Relaxed surfaces of SnPbGa15Sb15 (R3m)

Miller indices refer to the conventional cell with roughly a = 17.4 Å, c = 10.6 Å. A slab's termination, or an adsorbate's site, needn't be the most stable one. Unless it was free, the lattice is the bulk crystal's, which may come from another functional.

A (10-11) slab (30 Ga, 2 Pb, 30 Sb and 2 Sn atoms), relaxed in r2SCAN+rVV10 with the first 32 atoms held:
64
Lattice="10.64 0 0 -3.5474 10.0313 0 0 0 29.8911" pbc="T T F"
Ga 3.558 1.278 11.827
Sb 6.204 1.254 11.785
Ga 0.018 3.781 11.827
Sb 2.673 3.781 11.758
Ga 7.108 6.239 11.788
Sb -0.887 6.267 11.785
Ga 3.512 8.781 11.788
Sb 6.175 8.733 11.898
Ga 7.076 2.501 13.946
Sb 6.217 5.013 13.95
Ga 3.573 5.053 13.906
Ga -0.001 7.505 13.946
Sb 2.653 7.533 13.95
Ga 0.018 0.026 13.995
Sb 9.716 2.509 13.96
Sb -0.874 9.997 13.96
Pb 2.564 3.627 15.896
Ga 3.573 1.19 16.136
Sb 6.217 1.248 16.123
Ga -0.069 3.765 16.136
Sb -0.897 6.278 16.123
Ga 7.103 6.289 16.104
Ga 3.561 8.793 16.104
Sb 6.206 8.777 16.127
Sn 3.513 4.968 18.221
Ga 7.103 2.475 18.305
Sb 9.744 2.497 18.305
Sb 6.328 5.025 18.319
Ga -0.035 7.522 18.305
Sb 2.627 7.641 18.319
Sb -0.894 10.019 18.305
Ga 7.091 10.029 18.279
Pb 6.326 8.946 6.681
Sb 6.306 1.423 7.244
Sb 2.77 3.918 7.196
Sb -0.761 6.42 7.244
Ga 7.298 6.647 7.833
Ga 3.834 9.096 7.833
Ga 3.816 1.654 7.984
Ga 0.287 4.149 7.984
Sn 6.992 9.889 9.414
Ga 3.533 4.997 9.535
Ga 7.021 2.493 9.567
Sb 6.2 5.017 9.619
Ga 0.009 7.45 9.567
Sb 2.663 7.518 9.619
Sb 9.692 2.559 9.675
Sb -0.819 9.991 9.675
Sb 6.182 8.743 20.424
Ga 3.503 1.165 20.542
Sb 6.162 1.241 20.46
Ga -0.07 3.691 20.542
Sb -0.885 6.223 20.46
Sb 2.6 3.677 20.586
Ga 7.1 6.249 20.558
Ga 3.524 8.778 20.558
Ga 0.238 0.337 22.122
Ga 7.334 2.871 22.134
Ga 3.813 5.392 22.146
Ga 0.262 7.871 22.134
Sb 2.751 0.127 22.891
Sb -0.798 2.636 22.891
Sb 6.326 5.183 22.88
Sb 2.777 7.692 22.88

A (10-11) slab (30 Ga, 2 Pb, 30 Sb and 2 Sn atoms), relaxed in r2SCAN+rVV10 with the first 32 atoms held:
64
Lattice="10.64 0 0 -3.5474 10.0313 0 0 0 29.7846" pbc="T T F"
Sn 3.513 4.968 11.525
Ga 7.103 2.475 11.609
Sb 9.744 2.497 11.609
Sb 6.328 5.025 11.622
Ga -0.035 7.522 11.609
Sb 2.627 7.641 11.622
Sb -0.894 10.019 11.609
Ga 7.091 10.029 11.583
Sb 6.218 8.795 13.748
Ga 3.561 1.222 13.778
Sb 6.206 1.25 13.776
Ga -0.035 3.764 13.778
Sb -0.891 6.268 13.776
Ga 7.104 6.292 13.817
Ga 3.563 8.795 13.817
Sb 2.627 3.716 13.888
Ga 0.025 0.036 15.896
Ga 7.091 2.487 15.936
Sb 9.746 2.516 15.94
Ga -0.019 7.515 15.936
Sb -0.877 10.027 15.94
Ga 3.563 5.04 15.985
Sb 6.218 4.98 15.95
Sb 2.621 7.523 15.95
Pb 6.109 8.641 17.887
Ga 3.556 1.271 18.094
Sb 6.196 1.26 18.113
Ga 0.013 3.776 18.094
Sb 2.659 3.76 18.117
Ga 7.118 6.204 18.126
Sb -0.877 6.262 18.113
Ga 3.476 8.779 18.126
Sb 2.757 0.085 6.996
Sb -0.839 2.628 6.996
Sb 6.389 5.222 7.026
Sb 2.793 7.765 7.026
Ga 3.847 5.441 7.71
Ga 0.246 0.348 7.763
Ga 7.315 2.865 7.757
Ga 0.263 7.852 7.757
Pb 2.554 3.612 9.15
Ga 3.521 1.128 9.353
Ga -0.11 3.696 9.353
Ga 7.097 6.264 9.365
Ga 3.539 8.779 9.365
Sb 6.173 1.23 9.464
Sb -0.899 6.23 9.464
Sb 6.186 8.749 9.458
Sb 9.696 2.594 20.289
Ga 3.511 4.966 20.339
Sb 6.173 4.95 20.268
Sb 2.609 7.47 20.268
Sn 7.022 9.932 20.292
Sb -0.787 10.006 20.289
Ga 7.029 2.441 20.359
Ga -0.042 7.441 20.359
Ga 3.846 1.641 21.992
Ga 0.264 4.173 21.992
Ga 7.31 6.57 21.979
Ga 3.757 9.083 21.979
Sb 6.36 1.392 22.728
Sb 2.786 3.941 22.712
Sb -0.808 6.46 22.728
Sb 6.257 8.849 22.835

A (11-20) slab (30 Ga, 2 Pb, 30 Sb and 2 Sn atoms), relaxed in r2SCAN+rVV10 with the first 32 atoms held:
64
Lattice="10.6379 0 0 -3.546 10.0318 0 0 0 29.6277" pbc="T T F"
Ga 3.539 1.24 11.528
Ga -0.015 3.728 11.5
Sb 7.97 3.744 11.527
Sb 4.493 6.324 11.464
Sb 0.884 8.786 11.547
Sb 0.884 1.241 11.556
Ga 7.142 6.267 11.562
Ga 3.539 8.811 11.561
Sb 7.978 0.002 13.73
Ga 10.62 0.012 13.73
Sb 4.493 2.399 13.73
Ga 7.142 2.513 13.73
Pb 0.602 5.016 13.73
Sn 3.449 5.016 13.73
Sb -2.668 7.559 13.73
Ga -0.015 7.591 13.73
Sb 0.884 1.241 15.904
Ga 3.539 1.24 15.932
Sb 7.97 3.744 15.933
Ga 7.142 6.267 15.898
Sb 0.884 8.786 15.913
Ga 3.539 8.811 15.899
Ga -0.015 3.728 15.96
Sb 4.493 6.324 15.996
Ga 7.085 10.013 18.047
Sb 7.976 0.005 18.062
Sb 4.432 2.507 18.076
Ga 7.074 2.502 18.084
Sb 0.884 5.021 18.086
Ga 3.539 4.997 18.101
Ga -0.018 7.518 18.064
Sb 7.978 7.523 18.072
Sb 0.755 1.082 7
Sb 7.867 3.599 6.991
Sb 4.34 6.141 6.976
Sb 0.793 8.633 6.992
Ga 3.269 0.888 7.739
Ga -0.254 3.398 7.736
Ga 6.849 5.902 7.744
Ga 3.304 8.435 7.755
Ga 0.04 0.019 9.346
Ga 7.086 2.549 9.32
Ga 3.564 5.055 9.29
Ga 0.041 7.564 9.324
Sb 8.012 0.053 9.426
Sb 4.432 2.546 9.399
Sb 0.91 5.052 9.382
Sb -2.616 7.545 9.41
Sb 0.91 1.304 20.158
Sb 7.973 3.75 20.243
Sb 4.449 6.325 20.208
Sb 0.974 8.831 20.182
Ga 3.581 1.294 20.301
Ga 0.002 3.821 20.301
Ga 7.107 6.258 20.256
Ga 3.68 8.88 20.348
Ga -0.213 7.178 21.819
Ga 3.242 4.689 21.854
Ga 6.807 2.122 21.977
Sn 6.674 9.742 22.056
Sb 4.254 2.412 22.615
Sb 0.754 4.89 22.641
Sb 7.921 7.284 22.597
Pb 3.973 9.738 23.049

A (10-10) slab (45 Ga, 3 Pb, 45 Sb and 3 Sn atoms), relaxed in r2SCAN+rVV10 with the first 32 atoms held:
96
Lattice="10.6379 0 0 0 17.3755 0 0 0 28.3146" pbc="T T F"
Ga 3.531 0 12.226
Sb 0.878 0 12.258
Sb 0.886 4.342 12.294
Ga 3.528 4.334 12.299
Ga 3.596 8.688 12.288
Sb 0.886 13.034 12.294
Ga 3.528 13.042 12.299
Sb 0.947 8.688 12.402
Ga 0.05 2.168 13.55
Sb 8.039 2.266 13.493
Sb 8.039 15.109 13.493
Ga 0.05 15.208 13.55
Sb 7.976 6.514 13.56
Ga 10.631 6.486 13.561
Sb 7.976 10.861 13.56
Ga 10.631 10.889 13.561
Pb 4.148 0 14.801
Sn 6.995 0 14.801
Sb 4.43 4.356 14.796
Ga 7.085 4.371 14.82
Sb 4.432 8.688 14.799
Ga 7.074 8.688 14.789
Sb 4.43 13.019 14.796
Ga 7.085 13.005 14.82
Sb 0.884 6.505 16.047
Ga 3.539 6.518 16.022
Sb 0.884 10.87 16.047
Ga 3.539 10.857 16.022
Sb 0.878 2.203 16.073
Ga 3.531 2.23 16.089
Ga 3.531 15.145 16.089
Sb 0.878 15.173 16.073
Sb 4.127 0 6.944
Sb 4.203 4.344 6.927
Sb 4 8.688 6.91
Sb 4.203 13.032 6.927
Ga 6.308 8.688 7.896
Ga 6.297 0 8.14
Sb 0.809 2.166 8.219
Ga 6.36 4.336 8.151
Sb 0.871 6.384 8.161
Sb 0.871 10.991 8.161
Ga 6.36 13.04 8.151
Sb 0.809 15.21 8.219
Ga 3.463 2.192 8.47
Ga 3.514 6.508 8.481
Ga 3.514 10.867 8.481
Ga 3.463 15.183 8.47
Sn 0.231 8.688 9.645
Ga 0.303 0 9.65
Ga 0.3 4.297 9.69
Ga 0.3 13.079 9.69
Sb 8.143 0 9.905
Pb 8.02 8.688 9.919
Sb 8.155 4.32 9.96
Sb 8.155 13.056 9.96
Sb 4.376 2.181 10.98
Sb 4.38 6.49 11.011
Sb 4.38 10.886 11.011
Sb 4.376 15.195 10.98
Ga 7.019 2.151 11.059
Ga 7.019 6.481 11.092
Ga 7.019 10.894 11.092
Ga 7.019 15.225 11.059
Ga 0.051 0 17.32
Sb 7.952 4.339 17.251
Ga 10.59 4.355 17.267
Ga 0.006 8.688 17.316
Sb 7.952 13.037 17.251
Ga 10.59 13.021 17.267
Sb 7.981 8.688 17.367
Sb 8.038 0 17.473
Sb 4.482 6.621 18.532
Sb 4.482 10.754 18.532
Sb 4.424 1.961 18.613
Ga 7.081 2.252 18.604
Ga 7.16 6.442 18.621
Ga 7.16 10.934 18.621
Ga 7.081 15.123 18.604
Sb 4.424 15.415 18.613
Ga 3.517 4.297 19.186
Ga 3.517 13.079 19.186
Sb 0.949 4.332 19.777
Sb 0.949 13.043 19.777
Sb 0.919 0 19.864
Pb 0.912 8.688 19.878
Ga 10.19 2.185 20.389
Ga 10.19 15.191 20.389
Ga 10.183 6.464 20.524
Sn 3.816 8.688 20.496
Ga 10.183 10.912 20.524
Ga 3.779 0 20.66
Sb 7.791 2.809 21.141
Sb 7.791 14.567 21.141
Sb 7.769 5.727 21.16
Sb 7.769 11.648 21.16

A (01-12) slab (45 Ga, 3 Pb, 45 Sb and 3 Sn atoms), relaxed in r2SCAN+rVV10 with the first 32 atoms held:
96
Lattice="10.64 0 0 0 17.3755 0 0 0 28.2736" pbc="T T F"
Ga 3.558 2.202 12.228
Sb 6.198 2.183 12.239
Sb 6.221 6.485 12.225
Sb 6.221 10.89 12.225
Ga 3.558 15.174 12.228
Sb 6.198 15.193 12.239
Ga 3.566 6.52 12.285
Ga 3.566 10.856 12.285
Sn 10.608 0 13.401
Sb 2.783 0 13.514
Sb 2.661 4.346 13.492
Ga 0.015 4.371 13.48
Sb 2.624 8.688 13.496
Ga 10.623 8.688 13.48
Ga 0.015 13.005 13.48
Sb 2.661 13.03 13.492
Ga 7.12 6.458 14.722
Sb 9.765 6.514 14.739
Ga 7.12 10.918 14.722
Sb 9.765 10.861 14.739
Ga 7.06 2.169 14.751
Sb 9.722 2.266 14.822
Sb 9.722 15.109 14.822
Ga 7.06 15.206 14.751
Pb 6.112 8.688 15.732
Ga 3.558 0 16.049
Sb 6.204 0 16
Sb 6.201 4.332 15.999
Ga 3.546 4.354 15.982
Ga 3.478 8.688 16.009
Ga 3.546 13.022 15.982
Sb 6.201 13.044 15.999
Sb 9.985 3.004 7.081
Sb 9.943 5.92 7.121
Sb 9.943 11.455 7.121
Sb 9.985 14.371 7.081
Ga 3.343 0 7.614
Ga 7.626 2.205 7.839
Ga 7.521 6.432 7.846
Sn 3.407 8.688 7.831
Ga 7.521 10.944 7.846
Ga 7.626 15.171 7.839
Sb 6.245 0 8.376
Sb 6.125 4.303 8.472
Sb 6.301 8.688 8.492
Sb 6.125 13.072 8.472
Ga 3.573 4.306 9.125
Ga 3.573 13.069 9.125
Ga 0.021 2.307 9.605
Ga 0.021 15.069 9.605
Sb 2.683 1.964 9.685
Ga 10.562 6.455 9.697
Ga 10.562 10.921 9.697
Sb 2.683 15.412 9.685
Sb 2.615 6.632 9.764
Sb 2.615 10.744 9.764
Pb 9.684 0 10.628
Sb 9.751 8.688 10.923
Ga 7.044 0 10.973
Ga 7.12 4.329 11.002
Sb 9.773 4.334 11.035
Ga 7.12 13.047 11.002
Sb 9.773 13.041 11.035
Ga 7.11 8.688 11.057
Ga 0.049 6.445 17.216
Ga 0.049 10.931 17.216
Ga 0.042 2.077 17.279
Sb 2.692 2.196 17.251
Sb 2.687 6.504 17.285
Sb 2.687 10.872 17.285
Sb 2.692 15.179 17.251
Ga 0.042 15.298 17.279
Sb 9.572 4.291 18.381
Sb 9.704 8.688 18.356
Sb 9.572 13.085 18.381
Ga 6.997 0 18.491
Ga 6.783 4.287 18.644
Sn 6.795 8.688 18.551
Ga 6.783 13.088 18.644
Sb 9.863 0 18.713
Ga 3.408 1.905 19.832
Ga 3.606 6.476 19.804
Ga 3.606 10.899 19.804
Ga 3.408 15.47 19.832
Sb 6.141 2.062 19.967
Sb 6.141 15.314 19.967
Ga 0.79 4.242 20.152
Sb 6.256 6.413 20.155
Ga 0.842 8.688 20.209
Sb 6.256 10.963 20.155
Ga 0.79 13.134 20.152
Pb 1.631 0 20.936
Ga 7.983 0 21.251
Sb 2.995 4.288 21.284
Sb 3.035 8.688 21.347
Sb 2.995 13.088 21.284

A (11-20) slab (60 Ga, 4 Pb, 60 Sb and 4 Sn atoms), relaxed in r2SCAN+rVV10:
128
Lattice="10.64 0 0 -3.5495 20.0595 0 0 0 31.7955" pbc="T T F"
Sb 7.84 0.05 7.012
Sb 0.775 2.62 7.017
Sb 4.218 5.138 7.045
Pb 0.662 16.594 7.26
Ga 3.106 17.812 7.679
Ga 10.339 0.344 7.776
Ga 3.293 2.792 7.785
Sn 6.687 6.009 8.121
Sb 0.808 6.439 9.075
Sb 4.354 8.847 9.089
Sb 7.889 11.253 9.053
Sb 0.873 13.995 9.226
Ga 0.233 18.556 9.242
Ga 7.121 1.28 9.275
Ga 0.099 3.896 9.303
Sb 4.473 1.103 9.416
Sb 8.033 3.788 9.374
Ga 3.447 6.323 9.371
Sb 4.474 16.297 9.425
Sb -2.488 18.822 9.399
Ga 6.919 8.795 9.687
Ga -0.261 11.574 9.816
Ga 3.377 13.967 9.943
Ga 7.005 16.556 9.936
Ga 0.085 7.422 11.395
Ga 3.64 9.867 11.406
Ga 7.222 12.349 11.415
Sb 8.036 0.053 11.494
Sb 0.91 2.549 11.479
Ga 3.564 2.454 11.55
Sb 4.419 4.97 11.487
Sb 0.973 9.976 11.522
Ga 0.051 0.045 11.553
Ga 7.073 4.926 11.587
Sb 8.061 7.41 11.608
Sb 4.552 12.376 11.599
Sb -2.544 14.884 11.598
Ga 0.125 15.046 11.588
Sb 0.946 17.556 11.612
Ga 3.599 17.624 11.623
Ga 0.018 3.778 13.642
Sb 4.508 8.618 13.605
Sb -2.583 18.698 13.635
Sb 4.488 1.241 13.726
Ga 7.134 1.232 13.691
Sb 8.011 3.728 13.737
Ga 3.566 6.129 13.702
Sb 0.917 6.283 13.66
Ga 7.169 8.711 13.727
Ga 0.071 11.223 13.691
Sb 8.063 11.216 13.69
Sb 0.956 13.732 13.721
Ga 3.602 13.766 13.684
Ga 7.146 16.199 13.741
Sb 4.492 16.27 13.706
Ga 0.076 18.805 13.761
Sn 0.073 0.072 15.898
Ga 3.646 2.485 15.898
Pb 1.008 2.778 15.898
Sb 4.507 4.981 15.898
Ga 7.141 4.984 15.898
Ga 0.04 7.412 15.898
Sb 8.033 7.474 15.898
Sb 0.829 9.945 15.898
Sn 3.644 10.02 15.898
Ga 7.258 12.464 15.898
Pb 4.618 12.704 15.898
Sb -2.536 14.981 15.898
Ga 0.109 15.012 15.898
Sb 0.948 17.512 15.898
Ga 3.595 17.471 15.898
Sb 4.352 19.999 15.898
Ga 0.076 18.805 18.035
Sb 4.488 1.241 18.07
Ga 7.134 1.232 18.104
Sb 8.011 3.728 18.059
Ga 3.566 6.129 18.094
Sb 0.917 6.283 18.136
Ga 7.169 8.711 18.069
Ga 0.071 11.223 18.104
Sb 8.063 11.216 18.105
Sb 0.956 13.732 18.074
Ga 3.602 13.766 18.112
Ga 7.146 16.199 18.055
Sb 4.492 16.27 18.089
Ga 0.018 3.778 18.154
Sb 4.508 8.618 18.191
Sb -2.583 18.698 18.16
Ga 0.051 0.045 20.243
Ga 3.564 2.454 20.246
Ga 7.073 4.926 20.209
Sb 8.061 7.41 20.187
Sb 4.552 12.376 20.196
Sb -2.544 14.884 20.198
Ga 0.125 15.046 20.208
Sb 0.946 17.556 20.183
Ga 3.599 17.624 20.173
Sb 8.036 0.053 20.301
Sb 0.91 2.549 20.317
Sb 4.419 4.97 20.309
Sb 0.973 9.976 20.273
Ga 0.085 7.422 20.401
Ga 3.64 9.867 20.389
Ga 7.222 12.349 20.38
Ga 3.377 13.967 21.853
Ga 7.005 16.556 21.86
Ga -0.261 11.574 21.979
Ga 6.919 8.795 22.109
Sb 4.473 1.103 22.38
Sb 8.033 3.788 22.422
Ga 3.447 6.323 22.425
Sb 4.474 16.297 22.37
Sb -2.488 18.822 22.397
Ga 7.121 1.28 22.521
Ga 0.099 3.896 22.493
Sb 0.873 13.995 22.569
Ga 0.233 18.556 22.554
Sb 0.808 6.439 22.721
Sb 4.354 8.847 22.707
Sb 7.889 11.253 22.743
Sn 6.687 6.009 23.675
Ga 10.339 0.344 24.019
Ga 3.293 2.792 24.011
Ga 3.106 17.812 24.117
Pb 0.662 16.594 24.535
Sb 7.84 0.05 24.783
Sb 0.775 2.62 24.778
Sb 4.218 5.138 24.751
